Relaxed crystal structures

Ti3Mn2FeN (Fd-3m), relaxed in PBEsol:
{"group": "Fd-3m", "origin": 2, "cell": {"a": 10.958}, "sites": [["Ti", "48f", 0.4338, 0.125, 0.125], ["Fe", "16c", 0, 0, 0], ["Mn", "32e", 0.203, 0.203, 0.203], ["N", "16d", 0.5, 0.5, 0.5]]}

Ti3MnFe2N (Fd-3m), relaxed in PBEsol:
{"group": "Fd-3m", "origin": 2, "cell": {"a": 10.915}, "sites": [["Ti", "48f", 0.4324, 0.125, 0.125], ["Mn", "16c", 0, 0, 0], ["Fe", "32e", 0.2028, 0.2028, 0.2028], ["N", "16d", 0.5, 0.5, 0.5]]}
